Relaxed structures: P42/nmc ZrO2(100) on R3m InSe(0001)

4 cells of ZrO2(100) on 5 of InSe(0001), with [010] along [10-10]; the film is strained by −3.1% and −3.3% in the plane and +2.6% along its normal. The learned potential PET-MAD placed the film on the substrate, for up to three pairs of terminations. DFT then relaxed up to 6 Å on each side of the interface, with the rest of the substrate held and the rest of the film rigid, and the same atoms of each slab alone.

The interface (30 In, 88 O, 30 Se and 44 Zr atoms), relaxed in r2SCAN+rVV10:
192
Lattice="0 6.9663 0 -10.055 -3.4832 0 0 0 57.6" pbc="T T F"
Se -10.05 -3.477 7.035
Se -8.039 0.006 7.035
Se -4.017 0.006 7.035
Se -6.028 3.489 7.035
Se -2.006 3.489 7.035
In -10.05 -1.155 8.308
In -6.028 -1.155 8.308
In -8.039 2.328 8.308
In -4.017 2.328 8.308
In -2.006 5.812 8.308
In -6.033 -1.161 11.103
In -8.044 2.322 11.103
In -4.022 2.322 11.103
In 0 2.322 11.103
In -2.011 5.805 11.103
Se -8.044 0 12.374
Se -4.022 0 12.374
Se 0 0 12.374
Se -6.033 3.483 12.374
Se -2.011 3.483 12.374
Se -6.033 -1.161 15.478
Se -8.044 2.322 15.478
Se -4.022 2.322 15.478
Se 0 2.322 15.478
Se -2.011 5.805 15.478
In -8.044 -2.322 16.748
In -6.033 1.161 16.748
In -2.011 1.161 16.748
In -4.022 4.644 16.748
In 0 4.644 16.748
In -8.044 -2.322 19.536
In -6.033 1.161 19.536
In -2.011 1.161 19.536
In -4.022 4.644 19.536
In 0 4.644 19.536
Se -6.033 -1.161 20.806
Se -8.044 2.322 20.806
Se -4.022 2.322 20.806
Se 0 2.322 20.806
Se -2.011 5.805 20.806
Se -8.044 -2.322 23.911
Se -6.033 1.161 23.911
Se -2.011 1.161 23.911
Se -4.022 4.644 23.911
Se 0 4.644 23.911
In -8.05 0.001 25.169
In -4.027 0.001 25.194
In -10.051 3.483 25.193
In -6.027 3.482 25.167
In -2.01 3.485 25.169
In -8.086 -0.015 27.947
In -5.99 3.455 27.943
In -2.008 3.512 27.948
In -4.05 -0.081 27.997
In -10.029 3.395 27.995
Se -2.008 1.152 29.144
Se -8.001 -2.339 29.176
Se -6.074 1.143 29.198
Se -4.018 4.604 29.276
Se -0.007 4.604 29.29
O -8.265 -0.556 31.884
O -5.803 -0.611 31.945
O -3.236 -0.584 31.89
O -8.265 2.875 31.887
O -5.803 2.929 31.942
O -3.235 2.901 31.892
O -0.777 6.38 31.949
O -0.777 2.902 31.95
Zr -7.102 -2.323 32.182
Zr -7.097 1.16 32.182
Zr -2.07 1.159 32.184
Zr -2.073 4.643 32.198
Zr -9.582 -0.58 33.599
Zr -4.558 -0.585 33.597
Zr -9.581 2.897 33.6
Zr -4.558 2.902 33.596
O -8.393 -2.324 33.783
O -8.389 1.158 33.812
O -5.89 1.16 33.809
O -3.367 1.158 33.801
O -0.861 1.157 33.821
O -5.894 4.641 33.826
O -3.363 4.642 33.803
O -0.865 4.642 33.822
O -5.309 -0.578 35.639
O -5.309 2.895 35.64
O -0.281 2.902 35.641
O -0.281 6.381 35.641
O -7.854 -0.586 35.722
O -2.826 -0.584 35.725
Zr -6.818 1.158 35.748
Zr -1.789 1.158 35.749
O -7.854 2.903 35.721
O -2.826 2.9 35.724
Zr -6.814 -2.325 35.753
Zr -1.789 4.641 35.756
O -8.234 -2.324 37.515
Zr -9.319 -0.584 37.514
Zr -4.291 -0.584 37.514
O -8.234 1.159 37.515
O -5.755 1.159 37.514
O -3.207 1.159 37.515
O -0.727 1.159 37.514
Zr -9.319 2.9 37.514
Zr -4.291 2.9 37.514
O -5.755 4.642 37.514
O -3.207 4.642 37.515
O -0.727 4.642 37.514
Zr -6.775 -2.33 39.358
O -7.861 -0.589 39.358
O -5.314 -0.59 39.359
O -2.834 -0.589 39.358
Zr -6.775 1.153 39.358
Zr -1.748 1.153 39.358
O -7.861 2.894 39.358
O -5.314 2.893 39.359
O -2.834 2.894 39.358
O -0.286 2.893 39.359
Zr -1.748 4.636 39.358
O -0.286 6.376 39.359
O -8.234 -2.324 41.203
Zr -9.319 -0.584 41.202
Zr -4.291 -0.584 41.202
O -8.234 1.159 41.203
O -5.755 1.159 41.202
O -3.207 1.159 41.203
O -0.727 1.159 41.202
Zr -9.319 2.9 41.202
Zr -4.291 2.9 41.202
O -5.755 4.642 41.202
O -3.207 4.642 41.203
O -0.727 4.642 41.202
Zr -6.775 -2.33 43.047
O -7.861 -0.589 43.047
O -5.314 -0.59 43.047
O -2.834 -0.589 43.047
Zr -6.775 1.153 43.047
Zr -1.748 1.153 43.047
O -7.861 2.894 43.047
O -5.314 2.893 43.047
O -2.834 2.894 43.047
O -0.286 2.893 43.047
Zr -1.748 4.636 43.047
O -0.286 6.376 43.047
O -8.234 -2.324 44.892
Zr -9.319 -0.584 44.891
Zr -4.291 -0.584 44.891
O -8.234 1.159 44.892
O -5.755 1.159 44.891
O -3.207 1.159 44.892
O -0.727 1.159 44.891
Zr -9.319 2.9 44.891
Zr -4.291 2.9 44.891
O -5.755 4.642 44.891
O -3.207 4.642 44.892
O -0.727 4.642 44.891
Zr -6.822 -2.326 46.631
Zr -6.822 1.157 46.631
Zr -1.795 1.157 46.631
Zr -1.795 4.64 46.631
O -7.845 -0.584 46.659
O -2.818 -0.584 46.659
O -7.845 2.899 46.659
O -2.818 2.9 46.659
O -5.305 -0.581 46.77
O -5.305 2.902 46.77
O -0.277 2.902 46.77
O -0.277 6.385 46.77
O -8.47 -2.325 48.623
O -8.47 1.158 48.623
O -5.965 1.158 48.585
O -3.442 1.158 48.623
O -0.938 1.158 48.585
O -5.965 4.641 48.585
O -3.442 4.641 48.623
O -0.938 4.641 48.585
Zr -9.657 -0.584 48.843
Zr -4.63 -0.584 48.843
Zr -9.657 2.899 48.843
Zr -4.63 2.899 48.843
Zr -7.176 -2.325 50.21
Zr -7.176 1.158 50.21
Zr -2.148 1.158 50.21
Zr -2.148 4.642 50.21
O -8.325 -0.584 50.55
O -5.882 -0.582 50.474
O -3.297 -0.584 50.55
O -8.325 2.899 50.55
O -5.882 2.901 50.474
O -3.297 2.899 50.55
O -0.855 2.901 50.474
O -0.855 6.384 50.474

The strained slab of P42/nmc ZrO2(100) alone (88 O and 44 Zr atoms), relaxed in r2SCAN+rVV10:
132
Lattice="0 6.9663 0 -10.055 -3.4832 0 0 0 32" pbc="T T F"
O -8.341 -0.589 6.668
O -5.89 -0.589 6.733
O -3.314 -0.589 6.668
O -8.342 2.894 6.668
O -5.89 2.894 6.733
O -3.314 2.894 6.668
O -0.862 2.894 6.733
O -0.862 6.377 6.733
Zr -7.18 -2.331 6.987
Zr -7.18 1.153 6.987
Zr -2.153 1.153 6.987
Zr -2.152 4.636 6.987
Zr -9.658 -0.589 8.366
Zr -4.631 -0.589 8.366
Zr -9.659 2.894 8.366
Zr -4.631 2.894 8.366
O -8.464 -2.331 8.588
O -8.464 1.153 8.589
O -5.962 1.153 8.609
O -3.437 1.152 8.589
O -0.935 1.153 8.609
O -5.962 4.636 8.609
O -3.437 4.636 8.588
O -0.935 4.636 8.609
O -5.331 -0.589 10.432
O -5.33 2.894 10.432
O -0.303 2.894 10.432
O -0.303 6.378 10.432
O -7.875 -0.589 10.532
O -2.847 -0.589 10.532
O -7.874 2.894 10.532
O -2.847 2.894 10.532
Zr -6.843 -2.331 10.557
Zr -6.843 1.153 10.557
Zr -1.815 1.153 10.557
Zr -1.815 4.636 10.557
O -8.254 -2.33 12.313
Zr -9.338 -0.589 12.312
Zr -4.311 -0.589 12.312
O -8.254 1.153 12.313
O -5.774 1.154 12.312
O -3.227 1.153 12.313
O -0.747 1.153 12.312
Zr -9.338 2.894 12.312
Zr -4.311 2.894 12.312
O -5.774 4.637 12.312
O -3.227 4.636 12.313
O -0.747 4.637 12.312
Zr -6.795 -2.336 14.156
O -7.881 -0.595 14.156
O -5.333 -0.596 14.156
O -2.854 -0.595 14.156
Zr -6.795 1.147 14.156
Zr -1.767 1.147 14.156
O -7.881 2.889 14.156
O -5.333 2.887 14.156
O -2.854 2.889 14.156
O -0.306 2.887 14.156
Zr -1.767 4.63 14.156
O -0.306 6.37 14.156
O -8.254 -2.33 16.001
Zr -9.338 -0.589 16
Zr -4.311 -0.589 16
O -8.254 1.153 16.001
O -5.774 1.154 16
O -3.227 1.153 16.001
O -0.747 1.153 16
Zr -9.338 2.894 16
Zr -4.311 2.894 16
O -5.774 4.637 16
O -3.227 4.636 16.001
O -0.747 4.637 16
Zr -6.795 -2.336 17.844
O -7.881 -0.595 17.844
O -5.333 -0.596 17.845
O -2.854 -0.595 17.844
Zr -6.795 1.147 17.844
Zr -1.767 1.147 17.844
O -7.881 2.889 17.844
O -5.333 2.887 17.845
O -2.854 2.889 17.844
O -0.306 2.887 17.845
Zr -1.767 4.63 17.844
O -0.306 6.37 17.845
O -8.254 -2.33 19.689
Zr -9.338 -0.589 19.688
Zr -4.311 -0.589 19.688
O -8.254 1.153 19.689
O -5.774 1.154 19.688
O -3.227 1.153 19.689
O -0.747 1.153 19.688
Zr -9.338 2.894 19.688
Zr -4.311 2.894 19.688
O -5.774 4.637 19.688
O -3.227 4.636 19.689
O -0.747 4.637 19.688
Zr -6.842 -2.332 21.429
Zr -6.842 1.152 21.429
Zr -1.814 1.152 21.429
Zr -1.814 4.635 21.429
O -7.865 -0.589 21.457
O -2.837 -0.589 21.457
O -7.865 2.894 21.457
O -2.837 2.894 21.457
O -5.324 -0.587 21.567
O -5.324 2.896 21.567
O -0.297 2.896 21.567
O -0.297 6.379 21.567
O -8.489 -2.331 23.421
O -8.489 1.152 23.421
O -5.985 1.153 23.383
O -3.462 1.152 23.421
O -0.958 1.153 23.383
O -5.985 4.636 23.383
O -3.462 4.635 23.421
O -0.958 4.636 23.383
Zr -9.677 -0.589 23.641
Zr -4.649 -0.59 23.641
Zr -9.677 2.894 23.641
Zr -4.649 2.894 23.641
Zr -7.195 -2.33 25.008
Zr -7.195 1.153 25.008
Zr -2.168 1.153 25.008
Zr -2.168 4.636 25.008
O -8.344 -0.589 25.347
O -5.902 -0.588 25.271
O -3.317 -0.589 25.347
O -8.344 2.894 25.347
O -5.902 2.896 25.271
O -3.317 2.894 25.347
O -0.874 2.896 25.271
O -0.874 6.379 25.271
